Relaxed structures: Cu5Sn4 with Pt on 3 of 15 Cu sites and In on 2 of 12 Sn sites

The cell and atoms relaxed within their starting symmetry. The learned potential PET-MAD chose the sites of any additives.

The crystal (Cu12In2Pt3Sn10), relaxed in r2SCAN:
27
Lattice="7.3028 -0.0051 0.0051 -3.6558 6.3156 -0.0003 0.0069 -0.0934 10.3661" pbc="T T T"
Cu -1.323 6.31 0.005
Sn 0.962 2.245 0.174
Cu -0.28 4.305 1.247
Cu 3.667 6.205 1.246
Cu 3.488 2.08 1.302
In 6.042 1.894 2.547
Cu 4.702 4.098 2.499
Sn 2.102 4.256 2.508
Sn 2.391 0.106 2.762
Cu 3.542 2.197 3.815
Pt -0.19 4.193 3.925
Pt 3.538 6.189 3.926
Sn 1.054 2.071 5.061
Sn 4.77 -0.049 5.216
Sn 4.747 4.149 5.329
Pt 3.438 2.042 6.438
Cu -0.079 4.061 6.548
Cu 7.21 0.017 6.551
Sn -1.272 6.111 7.634
Cu 0.989 2.064 7.823
Sn 2.361 4.303 7.788
In 5.722 1.991 7.884
Cu 0 -0.041 9.065
Cu 3.307 1.943 9.123
Cu -0.11 4.157 9.073
Sn 4.654 3.945 10.164
Sn 4.946 -0.084 10.367
